Relaxed structures: P6/mmm YSi2(11-20) on Fmmm Cs2P3(111)

4 cells of YSi2(11-20) on 2 of Cs2P3(111), with [1-100] along [1-10]; the film is strained by +3.8% and −2.8% in the plane and +0.7% along its normal. The learned potential PET-MAD placed the film on the substrate, for up to three pairs of terminations. DFT then relaxed up to 6 Å on each side of the interface, with the rest of the substrate held and the rest of the film rigid, and the same atoms of each slab alone.

The interface (32 Cs, 48 P, 48 Si and 24 Y atoms), relaxed in r2SCAN+rVV10:
152
Lattice="6.8602 0 0 -0.3927 16.4634 0 0 0 50.4" pbc="T T F"
Cs 3.482 2.453 7.559
Cs -0.145 10.684 7.559
P 0 1.278 7.707
P 3.234 9.509 7.707
Cs 5.48 6.579 7.951
Cs 1.854 14.811 7.951
P -0.024 3.247 8.537
P 2.003 7.982 8.549
P 3.21 11.478 8.537
P 5.237 16.213 8.549
P 4.328 0.212 10.194
P 5.599 3.701 10.239
P 0.702 8.443 10.194
P 1.972 11.933 10.239
Cs 2.172 5.139 10.963
Cs 5.406 13.371 10.963
P 4.324 2.178 11.061
P 0.697 10.41 11.061
Cs 0.839 0.955 11.213
Cs 4.072 9.187 11.213
Cs 0.36 7.944 13.82
Cs 3.594 16.175 13.82
P 3.72 6.709 13.943
P 0.093 14.94 13.943
Cs 5.878 3.72 14.056
Cs 2.252 11.951 14.056
P 2.448 5.161 14.715
P 5.682 13.393 14.715
P 0.486 0.426 14.835
P 3.72 8.658 14.835
P 1.177 5.589 16.391
P 4.411 13.82 16.391
P 6.075 0.853 16.51
P 2.448 9.085 16.51
Cs 2.645 2.295 17.17
Cs 5.878 10.527 17.17
P 1.177 7.538 17.283
P 4.411 15.769 17.283
Cs 4.537 6.303 17.406
Cs 0.91 14.534 17.406
Cs 0.753 5.094 20.048
Cs 3.986 13.326 20.048
P 4.112 3.859 20.171
P 0.486 12.091 20.171
Cs 6.271 0.87 20.284
Cs 2.645 9.102 20.284
P 2.841 2.312 20.944
P 6.075 10.544 20.944
P 4.112 5.809 21.063
P 0.486 14.04 21.063
P 1.57 2.739 22.619
P 4.804 10.971 22.619
P 2.841 6.236 22.739
P 6.075 14.467 22.739
Cs 6.271 7.677 23.398
Cs 2.645 15.909 23.398
P 1.57 4.688 23.511
P 4.804 12.92 23.511
Cs 4.929 3.454 23.635
Cs 1.303 11.685 23.635
Cs 0.849 2.128 26.246
P 1.314 9.406 26.264
P 4.25 0.961 26.384
Cs 3.347 6.255 26.426
Cs 4.868 10.508 26.46
Cs 6.147 14.384 26.519
P 0.192 7.755 27.035
P 2.557 15.847 27.037
P 4.014 2.908 27.258
P 1.363 11.294 27.323
P 1.385 16.088 28.833
P 6.104 7.986 28.936
P 2.885 3.2 29.084
P 0.262 11.588 29.162
Cs 6.288 4.621 29.412
Cs 2.703 8.854 29.513
Cs 3.627 13.134 29.642
Cs 4.992 0.616 29.734
P 1.575 1.576 29.711
P 6.203 9.829 30.048
Si 5.544 2.977 32.629
Si 3.169 3.085 32.57
Si 5.342 7.046 32.59
Si 2.967 7.071 32.632
Si 2.862 11.164 32.611
Si 5.218 11.28 32.613
Si 2.876 15.305 32.582
Si 5.262 15.273 32.617
Y 1.056 0.972 32.678
Y 0.556 9.193 32.744
Y 0.611 13.245 32.833
Y 0.839 5.047 32.986
Y 4.396 0.912 34.61
Si 2.095 2.944 34.646
Y 4.096 9.176 34.642
Si 1.773 15.327 34.627
Si 6.622 2.971 34.693
Y 4.245 5.044 34.693
Si 1.885 7.136 34.691
Si 6.418 7.135 34.662
Si 1.774 11.211 34.666
Si 6.312 11.23 34.668
Y 4.032 13.277 34.68
Si 6.317 15.352 34.675
Y 0.897 0.92 36.708
Si 3.115 2.997 36.723
Si 5.4 2.953 36.668
Y 0.774 5.053 36.738
Si 3.013 7.127 36.709
Si 5.295 7.099 36.688
Y 0.656 9.177 36.711
Si 2.902 11.23 36.696
Si 5.188 11.209 36.693
Y 0.57 13.286 36.721
Si 5.098 15.329 36.659
Si 2.807 15.358 36.703
Y 4.267 0.939 38.676
Si 1.937 2.972 38.702
Si 6.5 3.022 38.698
Y 4.169 5.054 38.676
Si 1.839 7.088 38.702
Si 6.402 7.138 38.698
Y 4.071 9.17 38.676
Si 1.741 11.204 38.702
Si 6.304 11.254 38.698
Y 3.973 13.286 38.676
Si 1.643 15.32 38.702
Si 6.205 15.37 38.698
Si 3.042 3.005 40.733
Si 5.4 2.991 40.731
Si 2.943 7.121 40.733
Si 5.302 7.106 40.731
Si 2.845 11.236 40.733
Si 5.204 11.222 40.731
Si 5.106 15.338 40.731
Si 2.747 15.352 40.733
Y 0.839 0.937 40.775
Y 0.741 5.053 40.775
Y 0.642 9.169 40.775
Y 0.544 13.285 40.775
Y 4.268 0.939 42.514
Y 4.17 5.055 42.514
Y 4.072 9.171 42.514
Y 3.973 13.287 42.514
Si 1.995 2.989 42.829
Si 6.446 2.998 42.831
Si 1.896 7.105 42.829
Si 6.348 7.114 42.831
Si 1.798 11.221 42.829
Si 6.25 11.23 42.831
Si 1.7 15.337 42.829
Si 6.152 15.346 42.831

The strained slab of P6/mmm YSi2(11-20) alone (48 Si and 24 Y atoms), relaxed in r2SCAN+rVV10:
72
Lattice="6.8602 0 0 -0.3927 16.4634 0 0 0 24" pbc="T T F"
Si 3.103 2.993 6.889
Si 5.484 2.974 6.89
Si 3.005 7.109 6.889
Si 5.386 7.09 6.89
Si 2.907 11.225 6.889
Si 5.288 11.205 6.889
Si 2.808 15.341 6.889
Si 5.19 15.321 6.889
Y 0.911 0.926 7.191
Y 0.813 5.042 7.191
Y 0.715 9.158 7.191
Y 0.617 13.273 7.191
Y 4.34 0.926 8.962
Si 2.032 2.971 8.974
Si 6.552 2.995 8.975
Y 4.242 5.042 8.962
Si 1.934 7.087 8.974
Si 6.454 7.111 8.975
Y 4.144 9.157 8.962
Si 1.836 11.203 8.974
Si 6.356 11.227 8.975
Y 4.046 13.273 8.962
Si 1.737 15.319 8.974
Si 6.258 15.343 8.975
Y 0.906 0.927 11.03
Si 3.143 2.999 11.001
Si 5.429 2.969 10.996
Y 0.808 5.043 11.03
Si 3.045 7.115 11.001
Si 5.331 7.085 10.996
Y 0.71 9.159 11.03
Si 2.947 11.231 11.001
Si 5.233 11.201 10.996
Y 0.612 13.274 11.03
Si 2.849 15.347 11.001
Si 5.135 15.317 10.997
Y 4.333 0.927 12.985
Si 2.003 2.961 13.01
Si 6.565 3.01 13.007
Y 4.234 5.043 12.985
Si 1.905 7.077 13.01
Si 6.467 7.126 13.007
Y 4.136 9.158 12.985
Si 1.806 11.192 13.01
Si 6.369 11.242 13.007
Y 4.038 13.274 12.985
Si 1.708 15.308 13.01
Si 6.271 15.358 13.007
Si 3.107 2.993 15.042
Si 5.465 2.979 15.04
Si 3.009 7.109 15.042
Si 5.367 7.095 15.04
Si 2.911 11.225 15.042
Si 5.269 11.211 15.04
Si 2.812 15.341 15.042
Si 5.171 15.326 15.04
Y 0.904 0.925 15.084
Y 0.806 5.041 15.084
Y 0.708 9.157 15.084
Y 0.61 13.273 15.084
Y 4.333 0.927 16.823
Y 4.235 5.043 16.823
Y 4.137 9.159 16.823
Y 4.039 13.275 16.823
Si 2.06 2.977 17.138
Si 6.511 2.986 17.139
Si 1.962 7.093 17.138
Si 6.413 7.102 17.139
Si 1.864 11.209 17.138
Si 6.315 11.218 17.139
Si 1.766 15.325 17.138
Si 6.217 15.334 17.139
